Relaxed structures: P-62m TaN(10-11) on C2/m Hf2Te(001)

3 cells of TaN(10-11) on 3 of Hf2Te(001), with [01-1-1] along [1-30]; the film is strained by +4.6% and −2.7% in the plane and −0.2% along its normal. The learned potential PET-MAD placed the film on the substrate, for up to three pairs of terminations. DFT then relaxed up to 6 Å on each side of the interface, with the rest of the substrate held and the rest of the film rigid, and the same atoms of each slab alone.

The interface (48 Hf, 45 N, 45 Ta and 24 Te atoms), relaxed in r2SCAN+rVV10:
162
Lattice="-5.6021 -7.5784 0 5.6021 -7.5784 0 0 0 44.8" pbc="T T F"
Te 0 -13.094 6.924
Te -1.867 -5.516 6.924
Te 1.868 -5.516 6.924
Hf -1.869 -10.977 7.32
Hf 1.865 -10.977 7.32
Hf -0.002 -3.398 7.32
Te -3.733 -8.817 7.606
Te 0.001 -8.817 7.606
Te 3.736 -8.817 7.606
Hf -3.735 -6.247 9.139
Hf 0 -6.247 9.139
Hf 3.735 -6.247 9.139
Hf -0.001 -11.352 9.583
Hf -1.868 -3.774 9.583
Hf 1.866 -3.774 9.583
Hf -1.867 -8.895 9.937
Hf 1.868 -8.895 9.937
Hf 0 -1.317 9.937
Hf 0 -13.929 11.495
Hf -1.867 -6.351 11.495
Hf 1.867 -6.351 11.495
Hf -1.867 -11.478 11.896
Hf 1.867 -11.478 11.896
Hf 0 -3.9 11.896
Hf -3.735 -9.036 12.303
Hf 0 -9.036 12.303
Hf 3.735 -9.036 12.303
Te -3.735 -6.419 13.757
Te 0 -6.419 13.757
Te 3.735 -6.419 13.757
Te -1.867 -9.675 14.444
Te 1.867 -9.675 14.444
Te 0 -2.097 14.444
Hf 0 -11.891 14.469
Hf -1.867 -4.313 14.469
Hf 1.867 -4.313 14.469
Te 0 -13.209 17.04
Hf -1.867 -10.993 17.015
Hf 1.867 -10.993 17.015
Te -1.867 -5.63 17.04
Te 1.867 -5.63 17.04
Hf 0 -3.414 17.015
Te -3.735 -8.887 17.728
Te 0 -8.887 17.728
Te 3.735 -8.887 17.728
Hf -3.735 -6.27 19.182
Hf 0 -6.27 19.182
Hf 3.735 -6.27 19.182
Hf 0 -11.406 19.588
Hf -1.867 -3.828 19.588
Hf 1.867 -3.828 19.588
Hf -1.867 -8.955 19.989
Hf 1.867 -8.955 19.989
Hf 0 -1.376 19.989
Hf -1.911 -6.29 21.545
Hf 1.889 -6.283 21.518
Hf 0.003 -13.82 21.592
Hf -1.893 -11.366 21.922
Hf -0.017 -3.874 21.907
Hf 1.912 -11.392 21.967
Hf -3.737 -8.925 22.285
Hf 3.755 -8.919 22.252
Hf -0.008 -9.013 22.373
Te -0.003 -6.408 23.681
Te -3.697 -6.243 23.934
Te 3.666 -6.152 23.863
Te -0.001 -2.084 24.255
Te 2.057 -9.566 24.441
Te -2.03 -9.601 24.479
Hf 0.02 -11.686 24.668
Hf -1.727 -4.28 24.881
Hf 1.551 -4.318 25.066
N -0.128 -5.175 26.327
N -0.002 -10.516 26.512
N -0.11 -0.336 26.535
Ta -1.78 -11.482 27.012
Ta 3.784 -8.915 26.951
Ta -1.779 -6.325 27.016
Ta 1.599 -11.486 27.323
Ta 1.423 -6.285 27.336
N 1.606 -3.255 27.256
Ta -4.141 -8.817 27.369
N 1.657 -8.254 27.38
N -3.939 -5.897 27.399
Ta -0.392 -8.886 27.721
Ta -0.435 -13.926 27.758
Ta -0.518 -3.743 27.755
N -2.461 -7.964 28.239
N 3.111 -10.443 28.306
N 3.127 -5.443 28.252
N -1.576 -10.431 28.825
N 4.018 -7.91 28.806
N -1.602 -5.363 28.822
Ta 2.124 -8.868 29.343
Ta 2.103 -3.826 29.307
Ta -3.469 -6.372 29.368
N -0.018 -13.416 29.784
Ta -0.029 -11.396 29.771
N -0.014 -8.342 29.756
Ta -0.038 -6.315 29.756
N -0.019 -3.301 29.775
Ta -0.022 -1.284 29.759
Ta -2.142 -8.89 30.145
Ta 3.449 -6.359 30.155
Ta -2.164 -3.826 30.171
N 1.528 -10.436 30.704
N -4.065 -7.92 30.716
N 1.535 -5.383 30.698
N -3.201 -10.436 31.23
N 2.399 -7.907 31.248
N -3.206 -5.379 31.256
Ta 0.481 -13.943 31.783
Ta 0.478 -8.883 31.774
Ta 0.485 -3.836 31.776
Ta -1.649 -11.379 32.188
Ta 3.953 -8.853 32.188
N -1.669 -8.339 32.191
Ta -1.649 -6.327 32.188
N 3.933 -5.813 32.191
N -1.669 -3.287 32.191
Ta 1.813 -11.411 32.596
Ta -3.789 -8.885 32.596
Ta 1.813 -6.359 32.596
N -0.101 -10.444 33.139
N -0.101 -5.391 33.139
N -0.101 -0.339 33.139
N 0.757 -12.974 33.67
N 0.757 -7.921 33.67
N 0.757 -2.869 33.67
Ta -1.142 -8.88 34.227
Ta 4.46 -6.354 34.227
Ta -1.142 -3.828 34.227
N 2.317 -10.879 34.614
Ta 2.286 -8.862 34.638
N -3.285 -8.353 34.614
Ta -3.316 -6.336 34.638
N 2.317 -5.827 34.614
Ta 2.286 -3.81 34.638
Ta 0.192 -11.413 35.04
Ta 0.192 -6.361 35.04
Ta 0.192 -1.309 35.04
N -1.719 -10.45 35.555
N 3.883 -7.924 35.555
N -1.719 -5.398 35.555
N -0.827 -13.011 36.139
N -0.827 -7.959 36.139
N -0.827 -2.907 36.139
Ta 2.703 -11.379 36.633
Ta -2.899 -8.853 36.633
Ta 2.703 -6.327 36.633
Ta 0.85 -13.896 37.031
Ta 0.85 -8.844 37.031
Ta 0.85 -3.792 37.031
N 0.591 -10.819 37.12
N -5.011 -8.293 37.12
N 0.591 -5.767 37.12
Ta -1.563 -11.389 37.318
Ta 4.04 -8.863 37.318
Ta -1.563 -6.336 37.318
N -3.204 -10.456 37.924
N 2.398 -7.93 37.924
N -3.204 -5.404 37.924

The strained slab of P-62m TaN(10-11) alone (45 N and 45 Ta atoms), relaxed in r2SCAN+rVV10:
90
Lattice="-5.6021 -7.5784 0 5.6021 -7.5784 0 0 0 25.6" pbc="T T F"
N -0.082 -10.436 7.102
N -0.082 -5.383 7.102
N -0.082 -0.331 7.102
Ta -1.74 -11.367 7.657
Ta 3.862 -8.841 7.657
Ta -1.74 -6.315 7.657
N 1.662 -8.281 7.925
N -3.94 -5.755 7.925
N 1.662 -3.229 7.925
Ta 1.47 -11.345 7.976
Ta -4.133 -8.819 7.976
Ta 1.469 -6.293 7.976
Ta -0.446 -13.87 8.33
Ta -0.447 -8.817 8.33
Ta -0.447 -3.765 8.33
N 3.111 -10.431 8.895
N -2.491 -7.905 8.895
N 3.111 -5.379 8.895
N -1.582 -10.406 9.435
N 4.02 -7.88 9.435
N -1.582 -5.354 9.435
Ta 2.103 -8.85 9.948
Ta -3.499 -6.324 9.948
Ta 2.103 -3.798 9.948
N -0.031 -13.386 10.376
Ta -0.024 -11.369 10.379
N -0.031 -8.334 10.376
Ta -0.024 -6.317 10.379
N -0.031 -3.282 10.376
Ta -0.024 -1.265 10.379
Ta -2.157 -8.855 10.77
Ta 3.446 -6.329 10.77
Ta -2.156 -3.803 10.77
N 1.532 -10.409 11.32
N -4.07 -7.883 11.32
N 1.532 -5.357 11.32
N -3.207 -10.406 11.856
N 2.395 -7.88 11.856
N -3.207 -5.354 11.856
Ta 0.476 -13.913 12.386
Ta 0.476 -8.861 12.386
Ta 0.476 -3.809 12.386
Ta -1.655 -11.352 12.799
Ta 3.947 -8.826 12.799
N -1.675 -8.312 12.802
Ta -1.655 -6.3 12.799
N 3.927 -5.786 12.802
N -1.675 -3.26 12.802
Ta 1.807 -11.384 13.207
Ta -3.795 -8.858 13.207
Ta 1.807 -6.332 13.207
N -0.107 -10.417 13.751
N -0.107 -5.364 13.751
N -0.107 -0.312 13.751
N 0.751 -12.947 14.282
N 0.751 -7.894 14.282
N 0.751 -2.842 14.282
Ta -1.148 -8.853 14.838
Ta 4.454 -6.327 14.838
Ta -1.148 -3.801 14.838
N 2.311 -10.852 15.225
Ta 2.28 -8.835 15.249
N -3.291 -8.326 15.225
Ta -3.322 -6.309 15.249
N 2.311 -5.8 15.225
Ta 2.28 -3.783 15.249
Ta 0.186 -11.387 15.652
Ta 0.186 -6.334 15.652
Ta 0.186 -1.282 15.652
N -1.725 -10.423 16.167
N 3.877 -7.897 16.167
N -1.725 -5.371 16.167
N -0.833 -12.984 16.751
N -0.833 -7.932 16.751
N -0.833 -2.88 16.751
Ta 2.697 -11.352 17.245
Ta -2.905 -8.826 17.245
Ta 2.697 -6.3 17.245
Ta 0.844 -13.87 17.643
Ta 0.844 -8.817 17.643
Ta 0.844 -3.765 17.643
N 0.585 -10.792 17.732
N -5.017 -8.266 17.732
N 0.585 -5.74 17.732
Ta -1.569 -11.362 17.93
Ta 4.034 -8.836 17.93
Ta -1.569 -6.31 17.93
N -3.21 -10.429 18.535
N 2.392 -7.903 18.535
N -3.21 -5.377 18.535
